Relaxed structures from a DFT study of these cases:
- solid Mo2(C8H18N2)3 (C8H18N2 has SMILES CC(C)[N-]CC[N-]C(C)C); molecular crystal, 2 formula units per primitive cell
- gaseous Mo2(C8H18N2)3 (C8H18N2 has SMILES CC(C)[N-]CC[N-]C(C)C); 2 formula units per primitive cell

They can include metastable forms, forms that only their symmetry keeps from distorting, and reference structures, such as a clean host or a free molecule. Many lattices were held, and may come from another functional.

The crystal (Mo2(C8H18N2)3), relaxed in rev-vdW-DF2 with the lattice free:
{"group": "C2/c", "cell": {"a": 9.385, "b": 16.176, "c": 20.235, "beta": 98.45}, "sites": [["C", "8f", 0.0071, 0.11, 0.932], ["C", "8f", 0.0536, 0.1055, 0.7251], ["C", "8f", 0.089, 0.051, 0.6142], ["C", "8f", 0.1168, 0.288, 0.1145], ["C", "8f", 0.1283, 0.473, 0.5906], ["C", "8f", 0.1428, 0.1944, 0.1161], ["C", "8f", 0.1839, 0.3263, 0.5561], ["C", "8f", 0.1861, 0.3579, 0.7077], ["C", "8f", 0.2258, 0.3293, 0.9168], ["C", "8f", 0.2393, 0.4028, 0.5966], ["C", "8f", 0.2448, 0.3008, 0.7652], ["C", "8f", 0.2475, 0.0782, 0.6246], ["H", "8f", 0.0122, 0.1717, 0.9093], ["H", "8f", 0.0228, 0.3035, 0.1391], ["H", "8f", 0.0277, 0.4533, 0.6079], ["H", "8f", 0.0356, 0.1183, 0.5204], ["H", "8f", 0.039, 0.165, 0.6975], ["H", "8f", 0.0473, 0.1656, 0.086], ["H", "8f", 0.0843, 0.0098, 0.0884], ["H", "8f", 0.0879, 0.3001, 0.5737], ["H", "8f", 0.0964, 0.3107, 0.0626], ["H", "8f", 0.0977, 0.3239, 0.6767], ["H", "8f", 0.1013, 0.4932, 0.5381], ["H", "8f", 0.1178, 0.0857, 0.943], ["H", "8f", 0.1265, 0.3025, 0.8892], ["H", "8f", 0.1359, 0.4126, 0.7286], ["H", "8f", 0.1509, 0.2789, 0.7879], ["H", "8f", 0.1532, 0.342, 0.5029], ["H", "8f", 0.1644, 0.1065, 0.7536], ["H", "8f", 0.1665, 0.0739, 0.4254], ["H", "8f", 0.1717, 0.4736, 0.1208], ["H", "8f", 0.1872, 0.4637, 0.3401], ["H", "8f", 0.208, 0.2546, 0.2559], ["H", "8f", 0.209, 0.423, 0.4231], ["H", "8f", 0.211, 0.3217, 0.1403], ["H", "8f", 0.2127, 0.397, 0.9175], ["H", "8f", 0.2324, 0.2218, 0.4397], ["H", "8f", 0.2369, 0.3064, 0.9686], ["H", "8f", 0.24, 0.3583, 0.3555], ["Mo", "8f", 0.0048, 0.0809, 0.3046], ["N", "8f", 0.0346, 0.0367, 0.6781], ["N", "8f", 0.1511, 0.1595, 0.184], ["N", "8f", 0.2055, 0.1175, 0.3332]]}

A free molecule (24 C, 54 H, 2 Mo and 6 N atoms), relaxed in rev-vdW-DF2:
86
pbc="F F F"
H 3.728 -1.929 -0.445
H 4.205 -3.478 0.314
H 4.444 -1.949 1.19
H 1.355 -3.5 2.824
H 2.983 -2.873 3.193
H 2.809 -4.392 2.289
H -1.754 -2.581 -2.842
H -1.012 -4.067 -3.509
H -0.693 -2.493 -4.274
H 2.494 -3.246 -2.302
H 1.905 -2.862 -3.94
H 1.53 -4.441 -3.219
H -1.06 -2.618 3.137
H -1.676 -4.287 2.948
H -2.808 -2.915 2.93
H -3.682 -3.673 0.551
H -2.56 -5.046 0.639
H -2.482 -3.917 -0.745
H -1.335 2.174 3.362
H -0.817 3.826 3.817
H 0.117 2.417 4.371
H 2.2 3.865 1.511
H 2.287 3.414 3.234
H 1.315 4.815 2.74
H 3.059 2.823 -0.699
H 2.86 4.409 -1.504
H 3.181 2.953 -2.475
H -0.556 3.605 -2.959
H 0.969 3.394 -3.859
H 0.719 4.857 -2.884
H -2.638 2.131 -2.514
H -3.56 3.597 -2.065
H -4.241 1.986 -1.742
H -4.463 2.6 0.822
H -3.813 4.206 0.435
H -3.012 3.193 1.671
H 2.963 -0.788 2.793
H 3.096 0.265 1.361
H -0.364 -0.08 -3.372
H 1.141 -0.882 -3.889
H -3.685 -1.604 1.027
H -2.692 -0.491 2.004
H 0.734 0.129 3.309
H 2.073 1.305 3.347
H 1.605 1.39 -3.563
H 2.453 0.466 -2.296
H -4.097 0.578 0.284
H -3.226 -0.289 -1.006
H 1.764 -3.223 0.39
H 0.162 -3.389 -1.462
H -0.625 -3.539 0.859
H -0.235 3.38 1.474
H 0.672 3.544 -0.801
H -1.739 3.228 -0.461
N 1.673 -1.316 1.209
N 0.51 -1.399 -1.943
N -1.614 -1.726 0.64
N 0.739 1.564 1.732
N 0.805 1.643 -1.627
N -2.114 1.235 -0.012
C 3.768 -2.485 0.505
C 2.377 -3.389 2.431
C -0.846 -2.997 -3.307
C 1.649 -3.368 -2.996
C -1.803 -3.243 2.619
C -2.648 -3.989 0.34
C -0.461 2.824 3.527
C 1.622 3.799 2.445
C 2.65 3.33 -1.587
C 0.531 3.772 -2.921
C -3.307 2.57 -1.757
C -3.531 3.175 0.702
C 2.375 -0.303 1.99
C 0.634 -0.421 -3.019
C -2.795 -0.945 0.994
C 1.445 0.695 2.669
C 1.45 0.807 -2.634
C -3.109 0.167 0.001
C 2.362 -2.617 1.104
C 0.362 -2.8 -2.381
C -1.628 -3.128 1.099
C 0.392 2.899 2.254
C 1.14 3.078 -1.694
C -2.628 2.567 -0.381
Mo 0.14 -1.091 -0.023
Mo -0.14 1.091 0.023

A free molecule (24 C, 54 H, 2 Mo and 6 N atoms), relaxed in rev-vdW-DF2:
86
pbc="F F F"
H 3.296 -1.731 -1.284
H 4.036 -3.277 -0.771
H 4.367 -1.789 0.145
H 1.861 -3.664 2.324
H 3.506 -2.977 2.316
H 3.16 -4.439 1.372
H -1.847 -4.115 -3.331
H -1.717 -2.5 -4.066
H -2.44 -2.679 -2.442
H 1.83 -3.298 -2.849
H 0.895 -2.942 -4.325
H 0.699 -4.51 -3.518
H -1.611 -4.224 0.056
H -1.321 -4.9 1.682
H -0.102 -3.845 0.944
H -1.497 -3.443 3.746
H -1.848 -1.704 3.579
H -0.263 -2.337 3.063
H 0.186 1.984 4.28
H -1.267 1.818 3.255
H -0.803 3.416 3.913
H 2.211 3.839 1.634
H 2.278 3.225 3.306
H 1.262 4.628 2.925
H 0.771 3.873 -0.294
H -0.175 4.148 -1.791
H 1.428 4.904 -1.579
H 3.548 3.531 -1.753
H 3.448 1.773 -2.024
H 2.949 2.452 -0.453
H -2.624 2.462 -2.479
H -3.558 3.883 -1.923
H -4.218 2.246 -1.702
H -2.94 3.251 1.77
H -4.424 2.791 0.896
H -3.693 4.382 0.608
H 3.124 -0.904 2.246
H 3.066 0.202 0.849
H -1.02 -0.006 -3.238
H 0.194 -0.988 -4.092
H -3.812 -1.27 1.25
H -2.736 -0.124 2.094
H 0.941 -0.031 3.045
H 2.29 1.136 3.015
H 1.087 1.153 -3.898
H 2.01 0.093 -2.799
H -4.125 0.82 0.272
H -3.262 -0.177 -0.923
H 1.666 -3.225 -0.137
H -0.275 -3.468 -1.532
H -2.954 -3.055 1.767
H -0.233 3.287 1.53
H 1.548 2.995 -3.132
H -1.691 3.384 -0.378
N 1.639 -1.386 0.829
N -0.034 -1.477 -2.05
N -1.78 -1.588 0.851
N 0.812 1.491 1.553
N 0.731 1.543 -1.87
N -2.113 1.385 -0.037
C 3.589 -2.336 -0.412
C 2.743 -3.471 1.695
C -1.651 -3.052 -3.115
C 0.854 -3.434 -3.341
C -1.187 -4.009 1.048
C -1.342 -2.559 3.105
C -0.415 2.472 3.497
C 1.616 3.658 2.541
C 0.838 3.994 -1.388
C 2.952 2.628 -1.541
C -3.29 2.841 -1.688
C -3.464 3.322 0.805
C 2.436 -0.394 1.544
C -0.027 -0.492 -3.128
C -2.882 -0.671 1.136
C 1.592 0.567 2.37
C 1.025 0.592 -2.941
C -3.146 0.356 0.044
C 2.367 -2.621 0.473
C -0.274 -2.872 -2.464
C -1.875 -2.803 1.684
C 0.422 2.74 2.238
C 1.507 2.787 -2.042
C -2.594 2.749 -0.324
Mo -0.083 -1.108 -0.115
Mo -0.166 1.097 -0.127
